Relaxed structures from a DFT study of MoOCl4 adsorbed on Si(100)-(2×1), with one OH and one H on each dimer, and every OH on the same side of the row

They can include metastable forms and reference structures, such as a clean host or a free molecule. Learned potentials proposed many of the starting structures, and made any amorphous part.

A slab (Cl4H24MoO5Si56), relaxed in r2SCAN+rVV10 with the first 32 atoms held:
90
Lattice="10.8715 0 0 0 10.8715 0 0 0 32" pbc="T T F"
H 0.806 0.806 5.006
H 6.239 0.804 5
H 1.912 1.912 5.006
H 7.35 1.914 5
H 3.524 3.524 5.006
H 8.957 3.522 5
H 4.63 4.63 5.006
H 10.068 4.632 5
H 0.804 6.239 5
H 6.242 6.242 5.006
H 7.348 7.348 5.006
H 1.914 7.35 5
H 3.522 8.957 5
H 8.959 8.959 5.006
H 4.632 10.068 5
H 10.066 10.066 5.006
Si 0 0 5.928
Si 5.436 0 5.928
Si 2.718 2.718 5.928
Si 8.154 2.718 5.928
Si 0 5.436 5.928
Si 5.436 5.436 5.928
Si 2.718 8.154 5.928
Si 8.154 8.154 5.928
Si 4.077 1.359 7.287
Si 9.513 1.359 7.287
Si 1.359 4.077 7.287
Si 6.795 4.077 7.287
Si 4.077 6.795 7.287
Si 9.513 6.795 7.287
Si 1.359 9.513 7.287
Si 6.795 9.513 7.287
Si 8.133 0.02 8.646
Si 5.449 2.7 8.649
Si 10.852 2.744 8.644
Si 8.177 5.423 8.648
Si 0.022 8.124 8.649
Si 5.412 8.175 8.646
Si 2.744 10.848 8.643
Si 2.693 5.459 8.652
Si 1.367 1.363 9.912
Si 4.066 4.077 9.938
Si 6.795 6.805 9.928
Si 9.508 9.502 9.923
Si 6.79 1.356 10.071
Si 9.537 4.102 10.074
Si 1.359 6.791 10.095
Si 4.066 9.498 10.08
Si 5.442 5.436 11.245
Si 0.034 10.843 11.214
Si 2.699 2.719 11.267
Si 8.149 8.159 11.268
Si 8.173 2.728 11.438
Si 0.012 5.444 11.531
Si 2.714 8.142 11.511
Si 5.432 10.85 11.471
Si 9.607 1.289 12.632
Si 3.998 1.393 12.705
Si 6.769 4.15 12.696
Si 4.158 6.717 12.75
Si 1.419 3.992 12.804
Si 9.443 6.886 12.764
Si 6.844 9.445 12.754
Si 1.282 9.576 12.756
Si 5.012 3.15 13.877
Si 3.321 4.841 13.93
Si 8.628 10.449 13.925
Si 2.219 0.499 13.965
Si 0.46 2.157 13.983
Si 7.661 5.928 13.963
Si 5.95 7.623 14.013
Si 10.316 8.728 13.965
H 5.347 2.826 15.298
H 2.61 0.142 15.359
O 8.198 0.123 15.42
H 7.999 5.521 15.355
H 10.601 8.482 15.4
O 10.651 2.365 15.473
Cl 0.204 5.681 15.494
O 3.129 5.075 15.599
O 5.614 7.951 15.582
H 8.805 0.756 15.823
H 4.688 8.052 15.854
Cl 2.447 8.017 16.029
H 3.912 4.835 16.114
H 0.266 2.846 16.163
Mo 1.721 6.095 17.215
Cl 1.416 3.861 17.875
Cl 3.748 6.077 18.327
O 0.746 6.856 18.308

A slab (Cl4H24MoO5Si56), relaxed in r2SCAN+rVV10 with the first 32 atoms held:
90
Lattice="10.8715 0 0 0 10.8715 0 0 0 32" pbc="T T F"
H 0.806 0.806 5.006
H 6.239 0.804 5
H 1.912 1.912 5.006
H 7.35 1.914 5
H 3.524 3.524 5.006
H 8.957 3.522 5
H 4.63 4.63 5.006
H 10.068 4.632 5
H 0.804 6.239 5
H 6.242 6.242 5.006
H 7.348 7.348 5.006
H 1.914 7.35 5
H 3.522 8.957 5
H 8.959 8.959 5.006
H 4.632 10.068 5
H 10.066 10.066 5.006
Si 0 0 5.928
Si 5.436 0 5.928
Si 2.718 2.718 5.928
Si 8.154 2.718 5.928
Si 0 5.436 5.928
Si 5.436 5.436 5.928
Si 2.718 8.154 5.928
Si 8.154 8.154 5.928
Si 4.077 1.359 7.287
Si 9.513 1.359 7.287
Si 1.359 4.077 7.287
Si 6.795 4.077 7.287
Si 4.077 6.795 7.287
Si 9.513 6.795 7.287
Si 1.359 9.513 7.287
Si 6.795 9.513 7.287
Si 8.132 0.027 8.649
Si 5.464 2.699 8.643
Si 10.847 2.74 8.65
Si 8.171 5.41 8.647
Si 2.697 5.46 8.649
Si 0.026 8.138 8.644
Si 5.412 8.175 8.649
Si 2.735 10.845 8.646
Si 1.349 1.347 9.923
Si 4.086 4.079 9.918
Si 6.785 6.785 9.927
Si 9.525 9.526 9.921
Si 6.801 1.372 10.086
Si 9.504 4.072 10.086
Si 1.36 6.802 10.08
Si 4.072 9.508 10.082
Si 2.742 2.689 11.213
Si 8.183 8.134 11.212
Si 10.867 0.006 11.277
Si 5.431 5.428 11.268
Si 5.437 0.004 11.471
Si 8.155 2.721 11.521
Si -0.001 5.435 11.473
Si 2.717 8.153 11.503
Si 4.014 1.427 12.732
Si 1.442 3.982 12.654
Si 9.449 6.866 12.728
Si 6.899 9.442 12.657
Si 9.58 1.29 12.787
Si 6.72 4.158 12.769
Si 4.124 6.703 12.759
Si 1.29 9.586 12.752
Si 5.955 7.676 13.896
Si 2.223 0.51 13.965
Si 0.527 2.248 13.976
Si 4.923 3.214 13.976
Si 3.17 4.89 13.977
Si 7.665 5.955 13.982
Si 10.375 8.642 13.97
Si 8.651 10.341 13.994
H 8.118 5.583 15.346
H 2.619 0.134 15.355
H 5.285 2.795 15.36
O 2.451 5.172 15.436
H 10.75 8.249 15.359
O 5.465 8.342 15.375
H 5.452 9.309 15.398
O 0.114 2.782 15.478
O 8.148 10.791 15.494
H 0.673 3.476 15.849
H 2.888 5.746 16.084
H 8.07 10.107 16.175
Cl 5.539 5.629 16.705
Cl 7.802 7.942 17.271
Cl 3.174 7.719 17.368
Mo 5.492 7.748 17.69
Cl 5.371 10.064 17.784
O 5.569 7.346 19.288

A slab (Cl4H24MoO5Si56), relaxed in r2SCAN+rVV10 with the first 32 atoms held:
90
Lattice="10.8715 0 0 0 10.8715 0 0 0 32" pbc="T T F"
H 0.806 0.806 5.006
H 6.239 0.804 5
H 1.912 1.912 5.006
H 7.35 1.914 5
H 3.524 3.524 5.006
H 8.957 3.522 5
H 4.63 4.63 5.006
H 10.068 4.632 5
H 0.804 6.239 5
H 6.242 6.242 5.006
H 7.348 7.348 5.006
H 1.914 7.35 5
H 3.522 8.957 5
H 8.959 8.959 5.006
H 4.632 10.068 5
H 10.066 10.066 5.006
Si 0 0 5.928
Si 5.436 0 5.928
Si 2.718 2.718 5.928
Si 8.154 2.718 5.928
Si 0 5.436 5.928
Si 5.436 5.436 5.928
Si 2.718 8.154 5.928
Si 8.154 8.154 5.928
Si 4.077 1.359 7.287
Si 9.513 1.359 7.287
Si 1.359 4.077 7.287
Si 6.795 4.077 7.287
Si 4.077 6.795 7.287
Si 9.513 6.795 7.287
Si 1.359 9.513 7.287
Si 6.795 9.513 7.287
Si 8.132 0.021 8.646
Si 5.457 2.695 8.646
Si 8.178 5.415 8.648
Si 2.693 5.458 8.644
Si 0.02 8.131 8.647
Si 5.415 8.176 8.65
Si 2.739 10.854 8.649
Si 10.85 2.74 8.651
Si 1.359 1.363 9.932
Si 4.065 4.072 9.918
Si 6.799 6.796 9.925
Si 9.513 9.516 9.924
Si 6.799 1.358 10.077
Si 9.516 4.079 10.085
Si 1.356 6.789 10.079
Si 4.08 9.516 10.081
Si 5.437 5.422 11.228
Si 2.718 2.718 11.263
Si 8.163 8.153 11.252
Si 0.007 10.864 11.252
Si 5.446 0 11.491
Si 8.166 2.706 11.488
Si 0.01 5.427 11.502
Si 2.717 8.148 11.478
Si 9.601 1.288 12.738
Si 4.018 1.429 12.735
Si 6.711 4.122 12.712
Si 4.148 6.714 12.701
Si 9.462 6.873 12.739
Si 6.879 9.447 12.736
Si 1.291 9.566 12.732
Si 1.436 4.004 12.766
Si 2.245 0.467 13.95
Si 7.622 5.948 13.867
Si 0.547 2.172 14.008
Si 4.94 3.213 13.974
Si 3.239 4.936 13.99
Si 5.91 7.653 13.962
Si 10.38 8.656 13.982
Si 8.666 10.37 13.991
H 8.022 5.482 15.223
H 2.62 0.091 15.342
H 5.326 2.815 15.356
H 10.781 8.28 15.366
O 2.73 5.379 15.492
O 5.346 8.034 15.458
O 8.128 10.778 15.493
O 0.219 2.407 15.597
H 10.772 3.265 15.919
H 8.659 0.513 16.022
H 3.375 5.799 16.072
H 6 8.088 16.171
Cl 8.078 3.091 16.717
Cl 10.362 5.364 16.7
Cl 5.842 5.318 17.24
Cl 8.121 7.606 17.181
Mo 8.153 5.284 17.477
O 8.356 5.12 19.105

A slab (Cl4H24MoO5Si56), relaxed in r2SCAN+rVV10 with the first 32 atoms held:
90
Lattice="10.8715 0 0 0 10.8715 0 0 0 32" pbc="T T F"
H 0.806 0.806 5.006
H 6.239 0.804 5
H 1.912 1.912 5.006
H 7.35 1.914 5
H 3.524 3.524 5.006
H 8.957 3.522 5
H 4.63 4.63 5.006
H 10.068 4.632 5
H 0.804 6.239 5
H 6.242 6.242 5.006
H 7.348 7.348 5.006
H 1.914 7.35 5
H 3.522 8.957 5
H 8.959 8.959 5.006
H 4.632 10.068 5
H 10.066 10.066 5.006
Si 0 0 5.928
Si 5.436 0 5.928
Si 2.718 2.718 5.928
Si 8.154 2.718 5.928
Si 0 5.436 5.928
Si 5.436 5.436 5.928
Si 2.718 8.154 5.928
Si 8.154 8.154 5.928
Si 4.077 1.359 7.287
Si 9.513 1.359 7.287
Si 1.359 4.077 7.287
Si 6.795 4.077 7.287
Si 4.077 6.795 7.287
Si 9.513 6.795 7.287
Si 1.359 9.513 7.287
Si 6.795 9.513 7.287
Si 8.125 0.027 8.639
Si 5.442 2.704 8.645
Si 10.859 2.74 8.645
Si 8.172 5.422 8.649
Si 2.695 5.456 8.649
Si 0.029 8.116 8.633
Si 5.417 8.168 8.646
Si 2.746 10.857 8.646
Si 1.384 1.38 9.935
Si 4.061 4.076 9.947
Si 6.786 6.791 9.946
Si 9.512 9.496 9.882
Si 6.776 1.369 10.068
Si 9.528 4.09 10.07
Si 1.359 6.784 10.088
Si 4.077 9.505 10.073
Si 8.166 8.163 11.233
Si 0.031 10.829 11.171
Si 2.717 2.741 11.317
Si 5.434 5.407 11.275
Si 8.158 2.73 11.433
Si 0.002 5.437 11.505
Si 2.718 8.147 11.475
Si 5.429 10.866 11.466
Si 9.587 1.248 12.579
Si 6.776 4.156 12.744
Si 4.178 6.754 12.741
Si 9.433 6.878 12.728
Si 6.886 9.468 12.707
Si 1.283 9.578 12.709
Si 3.987 1.384 12.753
Si 1.374 3.99 12.834
Si 0.383 2.134 13.95
Si 10.355 8.677 13.93
Si 8.668 10.424 13.923
Si 2.171 0.48 13.975
Si 5.254 2.902 14.024
Si 3.073 5.119 14.033
Si 7.657 5.974 13.982
Si 5.959 7.728 13.97
O 4.153 4.012 14.75
H 5.942 2.225 15.145
H 2.543 0.028 15.343
O 10.376 2.367 15.341
H 8.107 5.583 15.346
H 10.746 8.31 15.325
O 8.279 0.125 15.418
O 5.499 8.411 15.393
O 2.599 5.731 15.556
H 8.829 0.871 15.701
H 2.767 6.671 15.707
H 0.038 2.682 16.09
H 5.437 7.781 16.132
Cl 2.094 2.672 16.765
Cl 5.573 5.836 16.946
Mo 3.717 4.368 16.977
Cl 5.13 2.776 17.704
Cl 2.698 5.392 18.653

A slab (Cl4H24MoO5Si56), relaxed in r2SCAN+rVV10 with the first 32 atoms held:
90
Lattice="10.8715 0 0 0 10.8715 0 0 0 32" pbc="T T F"
H 0.806 0.806 5.006
H 6.239 0.804 5
H 1.912 1.912 5.006
H 7.35 1.914 5
H 3.524 3.524 5.006
H 8.957 3.522 5
H 4.63 4.63 5.006
H 10.068 4.632 5
H 0.804 6.239 5
H 6.242 6.242 5.006
H 7.348 7.348 5.006
H 1.914 7.35 5
H 3.522 8.957 5
H 8.959 8.959 5.006
H 4.632 10.068 5
H 10.066 10.066 5.006
Si 0 0 5.928
Si 5.436 0 5.928
Si 2.718 2.718 5.928
Si 8.154 2.718 5.928
Si 0 5.436 5.928
Si 5.436 5.436 5.928
Si 2.718 8.154 5.928
Si 8.154 8.154 5.928
Si 4.077 1.359 7.287
Si 9.513 1.359 7.287
Si 1.359 4.077 7.287
Si 6.795 4.077 7.287
Si 4.077 6.795 7.287
Si 9.513 6.795 7.287
Si 1.359 9.513 7.287
Si 6.795 9.513 7.287
Si 8.137 0.014 8.642
Si 5.455 2.718 8.646
Si 10.85 2.737 8.643
Si 8.168 5.408 8.643
Si 2.71 5.457 8.647
Si 0.028 8.136 8.642
Si 5.407 8.175 8.646
Si 2.731 10.844 8.643
Si 1.349 1.349 9.925
Si 6.771 6.775 9.922
Si 9.52 9.507 9.931
Si 6.798 1.367 10.049
Si 4.098 4.107 9.958
Si 9.513 4.075 10.073
Si 1.379 6.806 10.066
Si 4.058 9.501 10.082
Si 2.742 2.695 11.215
Si 8.175 8.091 11.211
Si 10.863 -0.001 11.274
Si 5.432 5.48 11.336
Si 5.425 0.018 11.423
Si 0.036 5.432 11.435
Si 8.155 2.703 11.461
Si 2.703 8.154 11.516
Si 6.882 9.457 12.587
Si 4.013 1.416 12.719
Si 1.455 3.995 12.665
Si 6.741 4.108 12.732
Si 9.496 6.838 12.703
Si 9.572 1.305 12.764
Si 1.278 9.591 12.768
Si 4.092 6.754 12.86
Si 2.213 0.529 13.947
Si 0.514 2.253 13.942
Si 10.331 8.665 13.945
Si 8.597 10.35 13.903
Si 4.947 3.186 13.951
Si 3.203 4.855 13.995
Si 7.939 5.67 14.016
Si 5.805 7.93 13.993
O 6.863 6.813 14.546
H 8.564 5.06 15.221
H 5.307 2.8 15.347
H 2.591 0.221 15.356
H 10.617 8.294 15.361
O 5.412 8.847 15.367
O 7.834 10.592 15.376
O 0.06 2.713 15.468
H 6.063 9.564 15.52
O 2.67 4.993 15.56
H 0.671 3.308 15.918
H 2.519 5.885 15.899
Cl 2.559 8.15 15.926
H 8.306 0.163 16.088
Mo 4.367 8.414 17.293
Cl 5.801 6.741 17.612
Cl 4.966 10.557 17.667
Cl 3.184 8.127 19.207

A slab (Cl4H24MoO5Si56), relaxed in r2SCAN+rVV10 with the first 32 atoms held:
90
Lattice="10.8715 0 0 0 10.8715 0 0 0 32" pbc="T T F"
H 0.806 0.806 5.006
H 6.239 0.804 5
H 1.912 1.912 5.006
H 7.35 1.914 5
H 3.524 3.524 5.006
H 8.957 3.522 5
H 4.63 4.63 5.006
H 10.068 4.632 5
H 0.804 6.239 5
H 6.242 6.242 5.006
H 7.348 7.348 5.006
H 1.914 7.35 5
H 3.522 8.957 5
H 8.959 8.959 5.006
H 4.632 10.068 5
H 10.066 10.066 5.006
Si 0 0 5.928
Si 5.436 0 5.928
Si 2.718 2.718 5.928
Si 8.154 2.718 5.928
Si 0 5.436 5.928
Si 5.436 5.436 5.928
Si 2.718 8.154 5.928
Si 8.154 8.154 5.928
Si 4.077 1.359 7.287
Si 9.513 1.359 7.287
Si 1.359 4.077 7.287
Si 6.795 4.077 7.287
Si 4.077 6.795 7.287
Si 9.513 6.795 7.287
Si 1.359 9.513 7.287
Si 6.795 9.513 7.287
Si 8.129 0.021 8.65
Si 5.446 2.69 8.646
Si 8.19 5.418 8.643
Si 0.015 8.122 8.646
Si 5.414 8.181 8.649
Si 2.741 10.865 8.647
Si 10.852 2.743 8.653
Si 2.692 5.456 8.651
Si 1.373 1.38 9.938
Si 4.053 4.055 9.928
Si 6.818 6.808 9.91
Si 9.501 9.496 9.922
Si 6.785 1.357 10.078
Si 9.529 4.093 10.088
Si 1.344 6.781 10.085
Si 4.079 9.53 10.076
Si 5.484 5.393 11.177
Si 0.033 10.833 11.204
Si 2.689 2.746 11.319
Si 8.147 8.157 11.284
Si 5.428 0.01 11.512
Si 8.158 2.722 11.461
Si 0.008 5.431 11.547
Si 2.708 8.161 11.454
Si 9.597 1.263 12.621
Si 4.176 6.701 12.575
Si 6.735 4.139 12.722
Si 1.296 9.573 12.736
Si 4 1.441 12.768
Si 9.445 6.879 12.771
Si 6.851 9.459 12.782
Si 1.404 4.018 12.88
Si 3.303 4.991 13.94
Si 5.894 7.595 13.913
Si 2.214 0.485 13.978
Si 0.435 2.121 13.994
Si 4.956 3.232 13.978
Si 7.643 5.934 13.958
Si 10.366 8.684 13.975
Si 8.677 10.415 13.956
H 2.574 0.077 15.365
H 5.365 2.891 15.368
H 7.949 5.563 15.369
O 3.127 5.771 15.419
O 5.135 7.798 15.39
H 10.739 8.364 15.38
O 8.261 0.086 15.455
O 10.537 2.215 15.457
H 3.756 6.512 15.551
H 8.853 0.764 15.811
Cl 0.152 5.423 15.797
H 0.211 2.587 16.17
H 5.636 8.063 16.168
Cl 2.346 3.175 16.725
Mo 1.893 5.433 17.4
Cl 1.862 7.744 17.363
Cl 4.024 5.476 18.299
O 0.988 5.106 18.744

A slab (Cl4H24MoO5Si56, net moment 1 μB), relaxed in r2SCAN+rVV10 with the first 32 atoms held:
90
Lattice="10.8715 0 0 0 10.8715 0 0 0 32" pbc="T T F"
H 0.806 0.806 5.006
H 6.239 0.804 5
H 1.912 1.912 5.006
H 7.35 1.914 5
H 3.524 3.524 5.006
H 8.957 3.522 5
H 4.63 4.63 5.006
H 10.068 4.632 5
H 0.804 6.239 5
H 6.242 6.242 5.006
H 7.348 7.348 5.006
H 1.914 7.35 5
H 3.522 8.957 5
H 8.959 8.959 5.006
H 4.632 10.068 5
H 10.066 10.066 5.006
Si 0 0 5.928
Si 5.436 0 5.928
Si 2.718 2.718 5.928
Si 8.154 2.718 5.928
Si 0 5.436 5.928
Si 5.436 5.436 5.928
Si 2.718 8.154 5.928
Si 8.154 8.154 5.928
Si 4.077 1.359 7.287
Si 9.513 1.359 7.287
Si 1.359 4.077 7.287
Si 6.795 4.077 7.287
Si 4.077 6.795 7.287
Si 9.513 6.795 7.287
Si 1.359 9.513 7.287
Si 6.795 9.513 7.287
Si 8.134 0.019 8.65
Si 10.854 2.743 8.648
Si 8.176 5.423 8.649
Si 5.411 8.174 8.649
Si 2.743 10.847 8.644
Si 5.449 2.7 8.65
Si 2.695 5.459 8.656
Si 0.022 8.126 8.652
Si 1.366 1.359 9.914
Si 4.066 4.077 9.939
Si 6.794 6.804 9.929
Si 9.509 9.503 9.926
Si 6.791 1.357 10.071
Si 9.54 4.106 10.073
Si 1.36 6.792 10.097
Si 4.061 9.494 10.082
Si 0.034 10.842 11.226
Si 2.697 2.718 11.267
Si 5.439 5.439 11.251
Si 8.152 8.154 11.268
Si 8.177 2.732 11.445
Si 0.014 5.447 11.542
Si 2.71 8.141 11.533
Si 5.428 10.848 11.476
Si 9.607 1.295 12.636
Si 3.996 1.393 12.706
Si 6.772 4.155 12.698
Si 6.844 9.444 12.743
Si 1.423 3.991 12.803
Si 4.156 6.712 12.763
Si 9.447 6.894 12.774
Si 1.276 9.577 12.778
Si 5.027 3.138 13.886
Si 8.628 10.446 13.939
Si 2.223 0.5 13.983
Si 0.466 2.157 14.01
Si 3.333 4.818 13.957
Si 7.67 5.926 13.977
Si 5.961 7.616 14.032
Si 10.308 8.731 13.993
H 5.376 2.796 15.298
Cl 0.212 5.636 15.31
H 2.623 0.149 15.373
O 8.16 0.126 15.416
H 8.004 5.514 15.366
H 10.579 8.473 15.426
O 10.664 2.361 15.492
O 3.111 5.02 15.61
O 5.633 7.958 15.593
Cl 2.502 7.991 15.784
H 8.771 0.723 15.866
H 4.704 8.046 15.871
H 0.234 2.905 16.172
H 3.881 4.828 16.165
Mo 1.653 6.168 17.123
Cl 1.266 3.97 17.877
O 0.64 7.041 18.088
Cl 3.661 6.184 18.291

A slab (Cl4H24MoO5Si56, net moment 1 μB), relaxed in r2SCAN+rVV10 with the first 32 atoms held:
90
Lattice="10.8715 0 0 0 10.8715 0 0 0 32" pbc="T T F"
H 0.806 0.806 5.006
H 6.239 0.804 5
H 1.912 1.912 5.006
H 7.35 1.914 5
H 3.524 3.524 5.006
H 8.957 3.522 5
H 4.63 4.63 5.006
H 10.068 4.632 5
H 0.804 6.239 5
H 6.242 6.242 5.006
H 7.348 7.348 5.006
H 1.914 7.35 5
H 3.522 8.957 5
H 8.959 8.959 5.006
H 4.632 10.068 5
H 10.066 10.066 5.006
Si 0 0 5.928
Si 5.436 0 5.928
Si 2.718 2.718 5.928
Si 8.154 2.718 5.928
Si 0 5.436 5.928
Si 5.436 5.436 5.928
Si 2.718 8.154 5.928
Si 8.154 8.154 5.928
Si 4.077 1.359 7.287
Si 9.513 1.359 7.287
Si 1.359 4.077 7.287
Si 6.795 4.077 7.287
Si 4.077 6.795 7.287
Si 9.513 6.795 7.287
Si 1.359 9.513 7.287
Si 6.795 9.513 7.287
Si 8.132 0.028 8.645
Si 5.459 2.699 8.649
Si 8.175 5.413 8.65
Si 2.699 5.457 8.646
Si 0.023 8.135 8.648
Si 10.845 2.739 8.651
Si 5.415 8.171 8.652
Si 2.737 10.851 8.65
Si 1.348 1.357 9.927
Si 4.076 4.081 9.924
Si 6.793 6.791 9.931
Si 9.519 9.53 9.918
Si 6.805 1.364 10.081
Si 9.507 4.071 10.088
Si 1.364 6.79 10.076
Si 4.077 9.508 10.08
Si 2.712 2.717 11.238
Si 8.163 8.167 11.228
Si -0.001 0.001 11.273
Si 5.444 5.419 11.264
Si 5.447 -0.001 11.484
Si 8.161 2.709 11.524
Si 0.007 5.428 11.49
Si 2.722 8.141 11.499
Si 4.006 1.427 12.702
Si 1.433 4 12.735
Si 4.156 6.716 12.738
Si 9.454 6.879 12.699
Si 6.887 9.454 12.718
Si 1.285 9.561 12.742
Si 9.598 1.292 12.779
Si 6.709 4.118 12.769
Si 7.65 5.96 13.887
Si 2.265 0.454 13.954
Si 4.92 3.176 13.995
Si 3.23 4.901 14.021
Si 5.955 7.662 14.011
Si 10.383 8.619 13.992
Si 8.694 10.336 14.046
Si 0.591 2.167 14.052
H 8.207 5.616 15.211
H 2.673 0.078 15.335
H 5.238 2.663 15.346
H 10.772 8.208 15.368
O 2.659 5.336 15.491
O 5.484 8.15 15.493
O 0.391 2.445 15.635
O 8.292 10.641 15.595
H 8.168 0.676 15.913
H 10.804 3.233 15.984
Cl 8.037 2.938 16.085
H 3.294 5.464 16.208
H 6.048 7.908 16.249
Cl 5.687 5.106 16.783
Cl 10.281 5.158 16.864
Mo 7.985 4.96 17.375
Cl 7.946 7.311 17.46
O 7.959 4.458 18.942

A slab (Cl4H24MoO5Si56, net moment 2 μB), relaxed in r2SCAN+rVV10 with the first 32 atoms held:
90
Lattice="10.8715 0 0 0 10.8715 0 0 0 32" pbc="T T F"
H 0.806 0.806 5.006
H 6.239 0.804 5
H 1.912 1.912 5.006
H 7.35 1.914 5
H 3.524 3.524 5.006
H 8.957 3.522 5
H 4.63 4.63 5.006
H 10.068 4.632 5
H 0.804 6.239 5
H 6.242 6.242 5.006
H 7.348 7.348 5.006
H 1.914 7.35 5
H 3.522 8.957 5
H 8.959 8.959 5.006
H 4.632 10.068 5
H 10.066 10.066 5.006
Si 0 0 5.928
Si 5.436 0 5.928
Si 2.718 2.718 5.928
Si 8.154 2.718 5.928
Si 0 5.436 5.928
Si 5.436 5.436 5.928
Si 2.718 8.154 5.928
Si 8.154 8.154 5.928
Si 4.077 1.359 7.287
Si 9.513 1.359 7.287
Si 1.359 4.077 7.287
Si 6.795 4.077 7.287
Si 4.077 6.795 7.287
Si 9.513 6.795 7.287
Si 1.359 9.513 7.287
Si 6.795 9.513 7.287
Si 8.136 0.015 8.642
Si 5.455 2.72 8.646
Si 10.848 2.739 8.643
Si 8.166 5.408 8.643
Si 2.708 5.458 8.648
Si 0.028 8.138 8.641
Si 5.407 8.176 8.646
Si 2.73 10.844 8.643
Si 1.348 1.349 9.923
Si 6.77 6.775 9.922
Si 9.52 9.509 9.93
Si 4.098 4.109 9.959
Si 6.797 1.37 10.05
Si 9.511 4.077 10.073
Si 1.377 6.807 10.068
Si 4.058 9.503 10.082
Si 2.744 2.693 11.211
Si 8.178 8.09 11.207
Si 10.861 0.003 11.273
Si 5.43 5.484 11.34
Si 5.424 0.02 11.423
Si 0.03 5.435 11.437
Si 8.153 2.708 11.464
Si 2.701 8.157 11.515
Si 6.885 9.455 12.577
Si 4.013 1.418 12.721
Si 1.453 3.993 12.654
Si 6.739 4.115 12.737
Si 9.49 6.84 12.709
Si 9.571 1.311 12.765
Si 1.276 9.595 12.765
Si 4.089 6.761 12.864
Si 2.21 0.532 13.946
Si 0.515 2.259 13.941
Si 10.332 8.668 13.946
Si 8.596 10.351 13.895
Si 4.943 3.193 13.95
Si 3.19 4.858 13.989
Si 7.926 5.682 14.029
Si 5.801 7.945 13.998
O 6.847 6.821 14.563
H 8.553 5.071 15.231
H 5.3 2.811 15.349
O 5.412 8.909 15.34
H 2.581 0.219 15.355
H 10.622 8.3 15.362
O 7.82 10.591 15.363
O 0.07 2.733 15.465
O 2.603 4.988 15.535
H 6.093 9.603 15.472
H 0.669 3.359 15.89
H 2.616 5.86 15.951
Cl 2.584 8.132 15.974
H 8.281 0.161 16.082
Mo 4.342 8.698 17.322
Cl 5.026 10.844 17.528
Cl 5.826 7.076 17.772
Cl 3.17 8.583 19.265
